Relaxed surfaces of CrOF (Pmmn)

Miller indices refer to the conventional cell with roughly a = 3.0 Å, b = 3.9 Å, c = 5.7 Å. A slab's termination, or an adsorbate's site, needn't be the most stable one. Unless it was free, the lattice is the bulk crystal's, which may come from another functional.

A (001) slab (4 Cr, 4 F and 4 O atoms), relaxed in r2SCAN+rVV10:
12
Lattice="2.9877 0 0 0 3.8707 0 0 0 24.0041" pbc="T T F"
F 2.241 0.968 7.14
Cr 0.747 0.968 8.374
O 0.747 2.903 8.772
O 2.241 0.968 9.687
Cr 2.241 2.903 10.088
F 0.747 2.903 11.322
F 2.241 0.968 12.682
Cr 0.747 0.968 13.916
O 0.747 2.903 14.317
O 2.241 0.968 15.232
Cr 2.241 2.903 15.63
F 0.747 2.903 16.864
